Relaxed structures from a DFT study of these cases:
- trichloro(cyclopentadienyl)hafnium adsorbed on a full inhibitor layer of bis(dimethylamino)dimethylsilane (bound by SiMe2(NMe2)2 + H* → SiC4H12N* + C2H7N; 2.1 per nm²) on amorphous SiO2 with 4.1 OH per nm²
- the reaction O-H* + HfCpCl3 → O-Hf(C5H5)Cl2* + HCl (HfCpCl3 = trichloro(cyclopentadienyl)hafnium) at a full inhibitor layer of bis(dimethylamino)dimethylsilane (bound by SiMe2(NMe2)2 + H* → SiC4H12N* + C2H7N; 2.1 per nm²) on amorphous SiO2 with 4.1 OH per nm²
- the reaction O-H* + HfCpCl3 → O-HfCl3* + CpH (HfCpCl3 = trichloro(cyclopentadienyl)hafnium) at a full inhibitor layer of bis(dimethylamino)dimethylsilane (bound by SiMe2(NMe2)2 + H* → SiC4H12N* + C2H7N; 2.1 per nm²) on amorphous SiO2 with 4.1 OH per nm²
- the reaction O-[C4H12NSi]* + HfCpCl3 → O-Hf(C5H5)Cl2* + [C4H12NSi]Cl (HfCpCl3 = trichloro(cyclopentadienyl)hafnium) at a full inhibitor layer of bis(dimethylamino)dimethylsilane (bound by SiMe2(NMe2)2 + H* → SiC4H12N* + C2H7N; 2.1 per nm²) on amorphous SiO2 with 4.1 OH per nm²
- trichloro(cyclopentadienyl)hafnium adsorbed on a full inhibitor layer of bis(dimethylamino)dimethylsilane (bound by SiMe2(NMe2)2 + H* → SiC4H12N* + C2H7N; 2.1 per nm²), less one molecule per cell, on amorphous SiO2 with 4.1 OH per nm²
- the reaction O-H* + HfCpCl3 → O-Hf(C5H5)Cl2* + HCl (HfCpCl3 = trichloro(cyclopentadienyl)hafnium) at a full inhibitor layer of bis(dimethylamino)dimethylsilane (bound by SiMe2(NMe2)2 + H* → SiC4H12N* + C2H7N; 2.1 per nm²), less one molecule per cell, on amorphous SiO2 with 4.1 OH per nm²
- the reaction O-H* + HfCpCl3 → O-HfCl3* + CpH (HfCpCl3 = trichloro(cyclopentadienyl)hafnium) at a full inhibitor layer of bis(dimethylamino)dimethylsilane (bound by SiMe2(NMe2)2 + H* → SiC4H12N* + C2H7N; 2.1 per nm²), less one molecule per cell, on amorphous SiO2 with 4.1 OH per nm²
- the reaction O-[C4H12NSi]* + HfCpCl3 → O-Hf(C5H5)Cl2* + [C4H12NSi]Cl (HfCpCl3 = trichloro(cyclopentadienyl)hafnium) at a full inhibitor layer of bis(dimethylamino)dimethylsilane (bound by SiMe2(NMe2)2 + H* → SiC4H12N* + C2H7N; 2.1 per nm²), less one molecule per cell, on amorphous SiO2 with 4.1 OH per nm²

They can include metastable forms and reference structures, such as a clean host or a free molecule. Learned potentials proposed many of the starting structures, and made any amorphous part.

A slab (C13Cl3H39HfN2O60Si31), relaxed in r2SCAN+rVV10 with the first 34 atoms held:
149
Lattice="12.0481 0 0 -0.1842 12.0409 0 0 0 27.5" pbc="T T F"
H 6.495 8.504 6
H 1.397 2.37 6.221
H 5.891 4.253 6.189
H 11.44 11.547 6.235
O 0.269 11.591 6.618
O 0.771 2.226 6.933
O 8.161 3.645 7.092
H 10.633 4.226 7.212
Si 6.606 3.958 7.436
Si 6.571 8.685 7.449
Si 0.771 0.764 7.654
O 7.192 10.182 7.743
H 2.94 4.14 7.884
Si 9.444 3.98 8.027
O 5.941 2.668 8.148
O 7.549 7.546 8.092
O 5.076 8.57 8.086
O 2.237 0.405 8.21
O 6.488 5.182 8.481
O 9.145 0.083 8.704
O 11.695 0.874 8.784
O 9.067 5.368 8.81
O 3.884 10.753 8.875
O 9.703 2.679 8.951
Si 7.654 6.183 8.968
Si 7.948 10.878 9
Si 3.326 0.06 9.347
Si 10.2 1.178 9.301
Si 4.285 9.267 9.312
O 8.806 9.659 9.647
O 2.968 8.441 9.835
O 6.863 11.426 10.101
O 5.329 9.28 10.562
O 2.308 11.819 10.685
Si 3.021 4.295 9.331
O 3.012 5.89 9.472
O 4.472 1.163 9.661
Si 5.367 2.512 9.664
O 4.392 3.747 9.992
O 1.813 3.582 10.146
O 7.315 6.458 10.521
Si 2.85 7.024 10.579
O 6.558 2.616 10.774
O 10.343 1.078 10.899
Si 9.189 9.483 11.223
O 1.405 6.8 11.285
O 11.741 3.259 11.537
O 10.657 10.037 11.527
O 4.132 7.035 11.586
Si 1.311 3.309 11.665
O 9.016 7.967 11.731
Si 7.087 11.489 11.708
O 9.061 3.16 11.83
Si 10.484 2.325 11.92
Si 4.973 8.4 11.92
O 7.97 0.851 12.038
Si 7.601 2.415 11.998
Si 7.67 7.088 11.962
Si 2.003 0.283 12.141
O 8.139 10.341 12.107
O 1.967 1.92 12.22
O 0.316 11.817 12.368
O 6.411 7.97 12.513
O 1.707 4.58 12.626
Si 1.174 6.123 12.747
O 5.839 11.357 12.725
Si 11.4 10.622 12.841
O 3.993 9.259 12.871
O 7.973 5.963 13.058
O 2.746 11.609 13.266
O 10.755 1.819 13.407
O 11.717 6.115 13.357
O 0.227 9.366 13.37
O 7.058 2.777 13.474
H 9.313 3.862 13.582
O 1.939 7.186 13.729
O 10.341 11.266 13.909
Si 3.371 10.278 13.964
Si 1.137 8.474 14.372
H 7.967 10.342 14.364
Si 5.951 11.321 14.384
Si 10.304 0.741 14.538
O 9.296 4.216 14.481
Si 8.581 5.672 14.532
O 8.745 1.085 14.836
O 6.208 0.783 14.943
Si 7.352 1.929 14.867
Si 11.307 6.461 14.921
O 9.721 6.773 14.927
O 2.283 9.492 14.894
O 7.139 10.336 14.855
O 4.556 10.732 14.95
H 1.491 2.838 15.121
H 4.678 6.606 15.143
H 5.637 8.089 15.127
H 2.509 4.26 15.38
O 0.096 7.789 15.412
O 7.443 5.633 15.658
O 11.233 0.852 15.83
C 5.193 7.332 15.778
C 1.899 3.506 15.884
O 11.664 5.236 15.88
H 7.259 3.826 16.047
O 7.148 2.867 16.152
H 11.314 1.731 16.312
H 4.457 7.831 16.411
H 2.566 2.92 16.52
H 4.549 0.971 16.799
Si 6.56 6.557 16.761
H 8.008 8.534 16.762
Si 0.531 4.291 16.856
H 2.682 10.919 16.951
H 9.712 4.02 17.073
H 4.046 5.299 17.087
N 11.523 3.013 17.433
H 4.857 3.754 17.399
C 7.752 7.769 17.498
C 3.95 0.695 17.656
C 2.884 11.633 17.736
C 10.162 3.384 17.834
C 4.702 4.774 17.781
H 8.682 7.29 17.812
H 9.545 2.485 17.924
N 5.949 5.489 17.945
H 1.742 6.183 17.891
H 1.11 1.872 18.127
Cl 6.763 11.46 18.076
C 1.128 5.357 18.257
C 0.104 2.152 18.444
H 7.313 8.273 18.36
H 11.574 1.231 18.555
H 7.062 3.853 18.711
H 4.177 4.703 18.742
H 10.144 3.908 18.801
H 0.28 5.792 18.792
C 3.965 1.331 18.924
H 1.726 4.794 18.977
C 6.803 4.893 18.956
C 2.345 11.594 19.047
H 7.73 5.459 19.057
Cl 4.315 8.85 19.112
H 4.573 2.181 19.199
Hf 4.777 11.142 19.257
H 0.167 2.641 19.426
H 1.657 10.851 19.423
C 3.078 0.629 19.779
H 6.304 4.899 19.933
H 2.889 0.856 20.817
Cl 5.403 11.46 21.485

A slab (C13Cl3H39HfN2O60Si31), relaxed in r2SCAN+rVV10 with the first 34 atoms held:
149
Lattice="12.0481 0 0 -0.1842 12.0409 0 0 0 27.5" pbc="T T F"
H 6.495 8.504 6
H 1.397 2.37 6.221
H 5.891 4.253 6.189
H 11.44 11.547 6.235
O 0.269 11.591 6.618
O 0.771 2.226 6.933
O 8.161 3.645 7.092
H 10.633 4.226 7.212
Si 6.606 3.958 7.436
Si 6.571 8.685 7.449
Si 0.771 0.764 7.654
O 7.192 10.182 7.743
H 2.94 4.14 7.884
Si 9.444 3.98 8.027
O 5.941 2.668 8.148
O 7.549 7.546 8.092
O 5.076 8.57 8.086
O 2.237 0.405 8.21
O 6.488 5.182 8.481
O 9.145 0.083 8.704
O 11.695 0.874 8.784
O 9.067 5.368 8.81
O 3.884 10.753 8.875
O 9.703 2.679 8.951
Si 7.654 6.183 8.968
Si 7.948 10.878 9
Si 3.326 0.06 9.347
Si 10.2 1.178 9.301
Si 4.285 9.267 9.312
O 8.806 9.659 9.647
O 2.968 8.441 9.835
O 6.863 11.426 10.101
O 5.329 9.28 10.562
O 2.308 11.819 10.685
Si 3.013 4.298 9.333
O 3.031 5.895 9.463
O 4.474 1.161 9.66
Si 5.365 2.514 9.665
O 4.378 3.74 9.991
O 1.797 3.619 10.166
O 7.312 6.461 10.519
Si 2.857 7.022 10.572
O 6.541 2.629 10.785
O 10.35 1.092 10.904
Si 9.179 9.471 11.218
O 1.411 6.798 11.271
O 10.664 10.011 11.458
O 11.733 3.261 11.577
O 4.132 7.039 11.589
Si 1.297 3.324 11.682
Si 7.091 11.504 11.703
O 9.053 3.161 11.776
O 9.001 7.964 11.756
Si 10.459 2.341 11.946
Si 4.979 8.4 11.922
O 7.958 0.866 12.033
Si 7.61 2.442 11.993
Si 7.671 7.055 11.971
Si 2.002 0.305 12.128
O 8.141 10.347 12.109
O 1.983 1.939 12.218
O 0.304 11.853 12.314
O 6.411 7.944 12.524
O 1.673 4.593 12.658
Si 1.148 6.139 12.731
Si 11.427 10.619 12.743
O 5.831 11.364 12.71
O 4.011 9.262 12.886
O 7.972 5.894 13.033
O 0.31 9.394 13.245
O 11.67 6.2 13.287
O 2.726 11.613 13.257
O 10.759 1.782 13.427
O 7.073 2.792 13.479
H 5.043 5.477 13.674
O 1.916 7.185 13.732
O 10.35 11.204 13.82
Si 3.358 10.291 13.956
H 7.827 10.203 14.199
Si 1.136 8.507 14.316
Si 5.933 11.359 14.363
Si 10.257 0.654 14.473
O 9.336 4.195 14.535
Si 8.558 5.628 14.523
H 4.892 3.973 14.574
C 4.752 5.054 14.639
O 8.702 0.975 14.744
Si 7.372 1.911 14.841
H 3.688 5.253 14.772
Si 11.25 6.56 14.843
O 7.136 10.395 14.844
O 6.18 0.813 14.935
O 9.653 6.794 14.881
O 2.276 9.501 14.885
O 4.537 10.769 14.944
H 10.1 4.134 15.125
H 5.806 8.13 15.129
H 2.135 3.532 15.297
O 0.004 7.911 15.318
O 7.382 5.6 15.608
H 0.701 2.622 15.794
O 11.647 5.329 15.793
O 11.05 0.705 15.87
H 10.049 9.755 15.873
Si 5.758 5.831 15.992
C 1.497 3.282 16.149
H 7.526 3.727 16.149
C 5.529 7.667 16.078
O 7.298 2.788 16.174
H 2.464 6.497 16.192
H 4.488 7.922 16.296
H 4.383 3.434 16.762
H 6.15 8.135 16.845
H 2.096 2.714 16.861
Si 0.751 4.809 16.884
C 10.016 9.96 16.931
H 4.636 10.825 16.938
C 1.998 6.175 17.125
H 7.994 10.854 17.206
N 5.456 5.084 17.495
H 1.527 7.048 17.587
H -0.017 9.307 17.62
C 8.934 10.54 17.636
Hf 10.97 0.141 17.737
C 4.806 3.803 17.694
H 2.806 5.845 17.783
H 10.227 5.633 17.861
C 11.061 9.717 17.854
H 5.51 3.047 18.061
Cl 5.061 11 18.145
N 11.92 4.471 18.314
H 3.992 3.89 18.428
Cl 1.137 0.39 18.481
H 6.584 6.532 18.524
C 10.793 5.287 18.727
C 6.093 5.574 18.703
Cl 9.705 1.831 18.753
C 9.302 10.629 19.002
H 1.445 3.325 19.114
H 6.852 4.868 19.069
C 10.614 10.127 19.137
H 11.101 6.17 19.311
C 0.596 3.923 19.449
H 10.117 4.695 19.352
H 5.36 5.72 19.505
H 8.693 11.044 19.79
H 11.992 3.265 20.033
H 11.196 10.093 20.046
H 0.973 4.71 20.121

A slab (C13Cl2H38HfN2O60Si31), relaxed in r2SCAN+rVV10 with the first 34 atoms held:
147
Lattice="12.0481 0 0 -0.1842 12.0409 0 0 0 27.5" pbc="T T F"
H 6.495 8.504 6
H 1.397 2.37 6.221
H 5.891 4.253 6.189
H 11.44 11.547 6.235
O 0.269 11.591 6.618
O 0.771 2.226 6.933
O 8.161 3.645 7.092
H 10.633 4.226 7.212
Si 6.606 3.958 7.436
Si 6.571 8.685 7.449
Si 0.771 0.764 7.654
O 7.192 10.182 7.743
H 2.94 4.14 7.884
Si 9.444 3.98 8.027
O 5.941 2.668 8.148
O 7.549 7.546 8.092
O 5.076 8.57 8.086
O 2.237 0.405 8.21
O 6.488 5.182 8.481
O 9.145 0.083 8.704
O 11.695 0.874 8.784
O 9.067 5.368 8.81
O 3.884 10.753 8.875
O 9.703 2.679 8.951
Si 7.654 6.183 8.968
Si 7.948 10.878 9
Si 3.326 0.06 9.347
Si 10.2 1.178 9.301
Si 4.285 9.267 9.312
O 8.806 9.659 9.647
O 2.968 8.441 9.835
O 6.863 11.426 10.101
O 5.329 9.28 10.562
O 2.308 11.819 10.685
Si 3.014 4.296 9.332
O 3.035 5.893 9.458
O 4.474 1.16 9.659
Si 5.365 2.512 9.665
O 4.378 3.738 9.993
O 1.798 3.618 10.165
O 7.308 6.464 10.517
Si 2.861 7.021 10.568
O 6.543 2.626 10.783
O 10.35 1.091 10.904
Si 9.176 9.471 11.218
O 1.414 6.793 11.263
O 10.661 10.011 11.46
O 11.733 3.26 11.578
O 4.134 7.037 11.588
Si 1.298 3.319 11.681
Si 7.087 11.503 11.704
O 9.054 3.159 11.779
O 8.998 7.964 11.756
Si 10.46 2.339 11.947
Si 4.974 8.402 11.923
O 7.959 0.865 12.036
Si 7.61 2.44 11.992
Si 7.665 7.058 11.968
Si 2.001 0.3 12.13
O 8.138 10.345 12.109
O 1.979 1.934 12.219
O 0.302 11.848 12.313
O 6.407 7.947 12.527
O 1.675 4.589 12.656
Si 1.15 6.135 12.722
Si 11.423 10.617 12.745
O 5.83 11.363 12.712
O 3.998 9.259 12.882
O 7.966 5.894 13.028
O 11.669 6.2 13.268
O 0.294 9.387 13.255
O 2.718 11.608 13.261
O 10.762 1.781 13.431
O 7.068 2.794 13.476
H 4.998 5.494 13.701
O 1.916 7.178 13.727
O 10.346 11.207 13.823
Si 3.36 10.289 13.964
H 7.815 10.205 14.179
Si 1.135 8.5 14.314
Si 5.921 11.356 14.37
Si 10.251 0.656 14.475
O 9.33 4.186 14.519
Si 8.559 5.621 14.512
H 4.901 3.984 14.599
C 4.741 5.062 14.672
O 8.701 0.989 14.752
Si 7.363 1.914 14.839
H 3.676 5.241 14.832
Si 11.255 6.546 14.827
O 7.145 10.409 14.843
O 6.178 0.813 14.938
O 9.659 6.781 14.876
O 2.271 9.493 14.884
O 4.537 10.759 14.942
H 10.124 4.133 15.068
H 5.84 8.141 15.117
H 2.147 3.504 15.307
O 0.011 7.888 15.32
O 7.389 5.599 15.603
H 0.724 2.569 15.787
O 11.652 5.295 15.755
H 10.029 9.75 15.846
O 11.032 0.699 15.883
Si 5.772 5.85 15.997
H 7.507 3.734 16.139
C 5.556 7.687 16.068
O 7.282 2.795 16.171
C 1.501 3.246 16.151
H 2.453 6.456 16.249
H 4.518 7.956 16.278
H 4.32 3.525 16.83
H 6.182 8.154 16.832
H 2.101 2.692 16.874
Si 0.724 4.764 16.872
C 10 9.935 16.909
C 1.956 6.132 17.166
H 7.974 10.8 17.198
N 5.497 5.12 17.515
H 1.466 7.003 17.609
H -0.021 9.299 17.575
C 8.914 10.488 17.629
Hf 10.929 0.112 17.738
C 4.813 3.863 17.74
H 10.133 5.505 17.753
C 11.053 9.693 17.821
H 2.742 5.804 17.852
H 5.507 3.076 18.055
N 11.848 4.403 18.272
Cl 1.072 0.388 18.539
H 4.048 3.975 18.521
H 6.746 6.51 18.484
C 10.684 5.188 18.64
C 6.222 5.574 18.687
Cl 9.615 1.748 18.785
H 6.968 4.833 19.008
C 9.288 10.557 18.995
H 1.384 3.32 19.135
C 10.607 10.073 19.114
H 10.946 6.087 19.221
H 10.008 4.582 19.251
C 0.508 3.898 19.436
H 5.539 5.747 19.53
H 8.682 10.955 19.794
H 11.909 3.231 20.015
H 11.193 10.034 20.019
H 0.844 4.709 20.102

A slab (C13Cl3H39HfN2O60Si31), relaxed in r2SCAN+rVV10 with the first 34 atoms held:
149
Lattice="12.0481 0 0 -0.1842 12.0409 0 0 0 27.5" pbc="T T F"
H 6.495 8.504 6
H 1.397 2.37 6.221
H 5.891 4.253 6.189
H 11.44 11.547 6.235
O 0.269 11.591 6.618
O 0.771 2.226 6.933
O 8.161 3.645 7.092
H 10.633 4.226 7.212
Si 6.606 3.958 7.436
Si 6.571 8.685 7.449
Si 0.771 0.764 7.654
O 7.192 10.182 7.743
H 2.94 4.14 7.884
Si 9.444 3.98 8.027
O 5.941 2.668 8.148
O 7.549 7.546 8.092
O 5.076 8.57 8.086
O 2.237 0.405 8.21
O 6.488 5.182 8.481
O 9.145 0.083 8.704
O 11.695 0.874 8.784
O 9.067 5.368 8.81
O 3.884 10.753 8.875
O 9.703 2.679 8.951
Si 7.654 6.183 8.968
Si 7.948 10.878 9
Si 3.326 0.06 9.347
Si 10.2 1.178 9.301
Si 4.285 9.267 9.312
O 8.806 9.659 9.647
O 2.968 8.441 9.835
O 6.863 11.426 10.101
O 5.329 9.28 10.562
O 2.308 11.819 10.685
Si 3.014 4.302 9.331
O 3.034 5.898 9.46
O 4.473 1.162 9.66
Si 5.361 2.514 9.658
O 4.375 3.739 9.993
O 1.794 3.625 10.16
O 7.326 6.457 10.523
Si 2.851 7.023 10.574
O 6.56 2.638 10.75
O 10.351 1.088 10.909
Si 9.182 9.49 11.222
O 1.397 6.78 11.259
O 10.659 10.052 11.473
O 11.746 3.251 11.584
O 4.123 7.039 11.593
Si 1.315 3.323 11.681
O 9.014 7.977 11.749
Si 7.091 11.505 11.707
O 9.065 3.171 11.786
Si 10.467 2.336 11.941
Si 4.978 8.399 11.92
O 7.955 0.879 12.03
Si 7.61 2.453 11.967
Si 7.684 7.071 11.968
Si 2.009 0.309 12.13
O 8.145 10.359 12.106
O 2.011 1.945 12.213
O 0.296 11.902 12.321
O 6.411 7.937 12.517
O 1.686 4.591 12.658
Si 1.141 6.132 12.729
O 5.839 11.368 12.718
Si 11.405 10.678 12.761
O 4.013 9.268 12.874
O 8.004 5.919 13.039
O 11.67 6.138 13.32
O 0.281 9.455 13.277
O 2.723 11.61 13.254
O 7.028 2.834 13.427
O 10.726 1.872 13.474
O 1.891 7.208 13.702
H 4.964 5.425 13.766
O 10.321 11.309 13.807
Si 3.37 10.292 13.958
H 10.087 3.941 14.247
Si 1.126 8.535 14.306
Si 5.917 11.371 14.377
Si 10.216 0.725 14.518
Si 8.566 5.627 14.531
H 7.994 10.475 14.566
O 9.249 4.154 14.666
O 8.653 1.064 14.756
Si 7.293 1.963 14.794
H 4.872 3.972 14.753
C 4.718 5.052 14.765
O 6.127 0.852 14.895
H 3.656 5.243 14.927
Si 11.283 6.558 14.877
O 9.683 6.753 14.909
O 2.297 9.48 14.867
O 7.104 10.434 14.926
O 4.54 10.762 14.942
H 5.831 8.134 14.997
O 0.012 7.924 15.31
O 7.384 5.59 15.61
O 11.765 5.385 15.861
O 10.939 0.742 15.953
Si 5.78 5.912 16.021
C 5.606 7.749 15.993
O 7.139 2.858 16.118
H 2.184 3.459 16.064
H 7.382 3.795 16.069
H 2.553 6.614 16.173
H 4.592 8.059 16.255
H 0.655 2.77 16.593
Cl 9.9 9.829 16.612
H 6.296 8.254 16.671
H 9.651 2.735 16.866
C 1.453 3.46 16.878
H 4.431 3.585 17.027
Cl 1.378 11.648 16.988
Si 0.764 5.166 17.123
C 2.093 6.469 17.151
H 1.69 7.431 17.48
Hf 11.146 11.595 17.501
H 7.845 0.893 17.646
N 5.529 5.282 17.59
H 10.041 5.87 17.666
H 1.951 3.052 17.76
H 2.898 6.188 17.837
C 9.505 2.43 17.902
C 4.875 4.033 17.912
C 8.776 1.153 18.128
H 8.896 3.24 18.342
H 5.581 3.304 18.332
H 6.68 6.809 18.469
N 11.848 5.263 18.555
C 10.585 5.981 18.605
C 10.73 2.296 18.734
H 4.08 4.192 18.655
C 6.171 5.883 18.741
H 11.481 3.073 18.788
H 10.713 7.055 18.803
C 9.424 0.43 19.079
H 6.918 5.207 19.183
H 9.957 5.571 19.407
C 10.651 1.154 19.465
H 5.44 6.12 19.526
Cl 11.585 10.295 19.514
H 8.912 11.539 19.517
H 1.461 4.775 19.75
C 0.51 5.309 19.821
H 0.726 6.338 20.144
H 11.328 0.838 20.245
H 11.969 4.829 20.613

A slab (C8Cl3H33HfN2O60Si31), relaxed in r2SCAN+rVV10 with the first 34 atoms held:
138
Lattice="12.0481 0 0 -0.1842 12.0409 0 0 0 27.5" pbc="T T F"
H 6.495 8.504 6
H 1.397 2.37 6.221
H 5.891 4.253 6.189
H 11.44 11.547 6.235
O 0.269 11.591 6.618
O 0.771 2.226 6.933
O 8.161 3.645 7.092
H 10.633 4.226 7.212
Si 6.606 3.958 7.436
Si 6.571 8.685 7.449
Si 0.771 0.764 7.654
O 7.192 10.182 7.743
H 2.94 4.14 7.884
Si 9.444 3.98 8.027
O 5.941 2.668 8.148
O 7.549 7.546 8.092
O 5.076 8.57 8.086
O 2.237 0.405 8.21
O 6.488 5.182 8.481
O 9.145 0.083 8.704
O 11.695 0.874 8.784
O 9.067 5.368 8.81
O 3.884 10.753 8.875
O 9.703 2.679 8.951
Si 7.654 6.183 8.968
Si 7.948 10.878 9
Si 3.326 0.06 9.347
Si 10.2 1.178 9.301
Si 4.285 9.267 9.312
O 8.806 9.659 9.647
O 2.968 8.441 9.835
O 6.863 11.426 10.101
O 5.329 9.28 10.562
O 2.308 11.819 10.685
Si 3.018 4.299 9.332
O 3.038 5.895 9.46
O 4.472 1.162 9.658
Si 5.366 2.512 9.668
O 4.382 3.741 9.992
O 1.802 3.62 10.165
O 7.301 6.466 10.514
Si 2.862 7.022 10.57
O 6.528 2.616 10.807
O 10.342 1.084 10.901
Si 9.178 9.467 11.218
O 1.415 6.795 11.264
O 11.723 3.26 11.548
O 10.664 10.004 11.461
O 4.134 7.041 11.588
Si 1.287 3.32 11.674
Si 7.09 11.495 11.708
O 9.042 3.161 11.761
O 8.997 7.959 11.752
Si 10.449 2.346 11.923
Si 4.973 8.407 11.924
O 7.963 0.857 12.048
Si 7.608 2.431 12.006
Si 7.661 7.058 11.964
Si 1.999 0.3 12.129
O 8.149 10.347 12.108
O 1.969 1.936 12.218
O 0.297 11.853 12.307
O 6.405 7.946 12.525
O 1.639 4.587 12.661
Si 1.127 6.138 12.719
Si 11.436 10.607 12.74
O 5.841 11.352 12.724
O 3.992 9.263 12.88
O 7.957 5.882 13.012
O 11.632 6.227 13.229
O 0.33 9.389 13.225
O 2.711 11.61 13.265
O 10.752 1.792 13.406
O 7.111 2.774 13.51
H 4.961 5.554 13.479
O 1.895 7.16 13.742
O 10.376 11.197 13.838
Si 3.358 10.29 13.969
H 4.947 3.983 14.268
Si 1.13 8.498 14.314
H 7.896 10.247 14.303
C 4.727 5.042 14.414
Si 5.938 11.33 14.385
Si 10.292 0.655 14.454
O 9.335 4.177 14.515
Si 8.537 5.597 14.498
H 3.652 5.149 14.578
O 8.758 0.961 14.808
Si 11.223 6.57 14.789
O 6.222 0.789 14.95
Si 7.411 1.884 14.869
O 9.622 6.766 14.877
O 2.273 9.483 14.886
O 7.125 10.351 14.87
O 4.539 10.757 14.943
H 10.186 4.169 14.972
H 5.863 8.127 15.113
O -0.029 7.908 15.29
O 7.33 5.535 15.557
O 11.7 5.314 15.684
O 11.191 0.758 15.8
Si 5.679 5.776 15.826
C 5.457 7.605 15.981
H 7.444 3.73 16.133
H 4.397 7.86 16.067
O 7.366 2.768 16.205
H 1.47 3.133 16.263
H 4.119 3.433 16.392
H 2.504 6.034 16.673
H 11.918 2.76 16.926
H 5.967 8.018 16.854
Cl 2.373 0.224 17.093
C 0.801 3.308 17.107
Si 0.309 5.101 17.211
N 5.263 4.964 17.269
Hf 0.066 0.216 17.381
C 4.529 3.718 17.36
H 1.495 7.274 17.431
C 1.766 6.217 17.459
H 9.944 3.821 17.593
Cl 11.387 10.023 17.593
H 5.168 2.897 17.704
H 1.275 2.962 18.025
H 9.059 5.285 18.049
H 3.693 3.817 18.067
C 9.899 4.632 18.325
N 11.148 5.372 18.377
H 2.263 6.016 18.411
H 6.394 6.292 18.445
C 5.837 5.358 18.54
H 6.525 4.592 18.922
H 10.311 7.146 19.159
Cl 11.262 1.165 19.332
H 9.67 4.175 19.295
H 5.057 5.509 19.298
H 0.016 7.006 19.326
C 11.133 6.443 19.352
H 11.001 6.049 20.367

A slab (C8H34N2O60Si31), relaxed in r2SCAN+rVV10 with the first 34 atoms held:
135
Lattice="12.0481 0 0 -0.1842 12.0409 0 0 0 27.5" pbc="T T F"
H 6.495 8.504 6
H 1.397 2.37 6.221
H 5.891 4.253 6.189
H 11.44 11.547 6.235
O 0.269 11.591 6.618
O 0.771 2.226 6.933
O 8.161 3.645 7.092
H 10.633 4.226 7.212
Si 6.606 3.958 7.436
Si 6.571 8.685 7.449
Si 0.771 0.764 7.654
O 7.192 10.182 7.743
H 2.94 4.14 7.884
Si 9.444 3.98 8.027
O 5.941 2.668 8.148
O 7.549 7.546 8.092
O 5.076 8.57 8.086
O 2.237 0.405 8.21
O 6.488 5.182 8.481
O 9.145 0.083 8.704
O 11.695 0.874 8.784
O 9.067 5.368 8.81
O 3.884 10.753 8.875
O 9.703 2.679 8.951
Si 7.654 6.183 8.968
Si 7.948 10.878 9
Si 3.326 0.06 9.347
Si 10.2 1.178 9.301
Si 4.285 9.267 9.312
O 8.806 9.659 9.647
O 2.968 8.441 9.835
O 6.863 11.426 10.101
O 5.329 9.28 10.562
O 2.308 11.819 10.685
Si 3.018 4.295 9.33
O 3.01 5.89 9.471
O 4.473 1.164 9.662
Si 5.365 2.515 9.663
O 4.388 3.748 9.991
O 1.811 3.581 10.144
O 7.318 6.455 10.525
Si 2.847 7.024 10.578
O 6.557 2.634 10.772
O 10.342 1.076 10.899
Si 9.186 9.486 11.224
O 1.401 6.801 11.282
O 11.742 3.254 11.54
O 10.658 10.032 11.522
O 4.13 7.036 11.585
Si 1.312 3.306 11.663
O 9.008 7.973 11.736
Si 7.086 11.493 11.707
O 9.069 3.159 11.838
Si 10.489 2.318 11.924
Si 4.967 8.404 11.92
O 7.964 0.86 12.022
Si 7.601 2.424 11.992
Si 7.667 7.09 11.965
Si 2.004 0.28 12.141
O 8.143 10.351 12.109
O 1.97 1.917 12.217
O 0.316 11.814 12.357
O 6.403 7.964 12.518
O 1.703 4.579 12.623
Si 1.164 6.121 12.742
O 5.839 11.365 12.725
Si 11.412 10.611 12.831
O 3.992 9.257 12.877
O 7.968 5.972 13.07
O 11.704 6.118 13.346
O 2.738 11.604 13.268
O 10.769 1.803 13.409
O 0.24 9.355 13.352
O 7.063 2.787 13.472
H 9.306 3.863 13.571
O 1.933 7.172 13.732
H 5.018 5.628 13.788
O 10.368 11.247 13.915
Si 3.365 10.276 13.973
Si 1.136 8.466 14.37
H 7.983 10.419 14.42
Si 5.936 11.343 14.386
Si 10.297 0.719 14.527
O 9.311 4.216 14.471
Si 8.573 5.662 14.542
H 4.811 4.12 14.675
O 8.725 1.027 14.758
Si 7.363 1.91 14.845
C 4.739 5.206 14.758
O 6.184 0.81 14.938
H 0.984 2.637 14.88
H 3.696 5.479 14.931
Si 11.308 6.449 14.919
O 2.282 9.479 14.893
O 7.14 10.392 14.882
O 4.553 10.736 14.946
O 9.718 6.743 14.966
H 2.362 3.707 15.148
H 6.004 8.226 15.285
O 0.083 7.786 15.402
C 1.596 3.114 15.648
O 7.433 5.602 15.667
O 11.156 0.856 15.864
O 11.712 5.222 15.856
H 7.484 3.756 16.101
Si 5.829 5.907 16.083
H 2.101 2.318 16.201
O 7.264 2.816 16.162
C 5.669 7.743 16.205
H 11.169 1.731 16.355
H 4.628 8.028 16.374
Si 0.517 4.144 16.744
H 4.157 3.706 16.934
H 6.265 8.17 17.013
H 9.707 4.262 17.101
N 11.389 3.056 17.466
N 5.55 5.137 17.582
H 2.238 5.71 17.586
C 4.811 3.907 17.783
H 5.477 3.045 17.906
C 10.094 3.602 17.875
H 9.376 2.79 18.014
C 1.444 5.107 18.035
H 0.859 1.79 18.213
C 11.939 2.192 18.517
H 6.959 6.378 18.532
H 0.767 5.786 18.558
H 11.27 1.344 18.685
H 4.185 3.988 18.679
C 6.401 5.458 18.713
H 10.163 4.165 18.816
H 1.91 4.456 18.776
H 7.128 4.656 18.909
H 0.016 2.727 19.467
H 5.807 5.598 19.624
